Relaxed crystal structures

Ag2HgGeSe3S (Cm), relaxed in HSE06+D3:
{"group": "Cm", "cell": {"a": 8.072, "b": 8.159, "c": 7.162, "beta": 123.79}, "sites": [["Ag", "4b", 0, 0.23, 0], ["Hg", "2a", 0.53, 0, 0.4864], ["Ge", "2a", 1.0193, 0, 0.4835], ["Se", "2a", 0.6679, 0, 0.2301], ["Se", "4b", 0.1193, 0.2282, 0.7241], ["S", "2a", 0.1386, 0, 0.2705]]}

Ag2HgSiSe3S (Cm), relaxed in HSE06+D3:
{"group": "Cm", "cell": {"a": 8.005, "b": 8.063, "c": 7.09, "beta": 123.79}, "sites": [["Ag", "4b", 0, 0.2287, 0], ["Hg", "2a", 0.539, 0, 0.4908], ["Si", "2a", 1.0213, 0, 0.481], ["Se", "2a", 0.68, 0, 0.2341], ["Se", "4b", 0.1177, 0.2207, 0.7183], ["S", "2a", 0.1402, 0, 0.2802]]}

Ag2CdGeSe3S (Cm), relaxed in HSE06+D3:
{"group": "Cm", "cell": {"a": 8.055, "b": 8.162, "c": 7.171, "beta": 123.73}, "sites": [["Ag", "4b", 0, 0.2332, 0], ["Cd", "2a", 0.5001, 0, 0.4825], ["Ge", "2a", 1.0051, 0, 0.4858], ["Se", "2a", 0.6542, 0, 0.2395], ["Se", "4b", 0.1156, 0.2294, 0.7237], ["S", "2a", 0.1198, 0, 0.2665]]}

HgAu2GeSe3S (Cm), relaxed in HSE06+D3:
{"group": "Cm", "cell": {"a": 8.331, "b": 8.03, "c": 7.005, "beta": 126}, "sites": [["Au", "4b", 0, 0.2072, 0], ["Hg", "2a", 0.6307, 0, 0.4875], ["Ge", "2a", 1.0702, 0, 0.4711], ["Se", "2a", 0.7186, 0, 0.1934], ["Se", "4b", 0.1448, 0.2329, 0.719], ["S", "2a", 0.2107, 0, 0.2827]]}

Ag2HgSnSe3S (Cm), relaxed in HSE06+D3:
{"group": "Cm", "cell": {"a": 8.225, "b": 8.332, "c": 7.325, "beta": 123.95}, "sites": [["Ag", "4b", 0, 0.2312, 0], ["Hg", "2a", 0.5137, 0, 0.4827], ["Sn", "2a", 1.0109, 0, 0.4862], ["Se", "2a", 0.6401, 0, 0.2241], ["Se", "4b", 0.1211, 0.2422, 0.735], ["S", "2a", 0.134, 0, 0.2564]]}

Ag2CdSiSe3S (Cm), relaxed in HSE06+D3:
{"group": "Cm", "cell": {"a": 7.973, "b": 8.08, "c": 7.098, "beta": 123.68}, "sites": [["Ag", "4b", 0, 0.233, 0], ["Cd", "2a", 0.5044, 0, 0.4845], ["Si", "2a", 0.0068, 0, 0.4841], ["Se", "2a", 0.6654, 0, 0.2449], ["Se", "4b", 0.1133, 0.2222, 0.7174], ["S", "2a", 0.1191, 0, 0.2742]]}
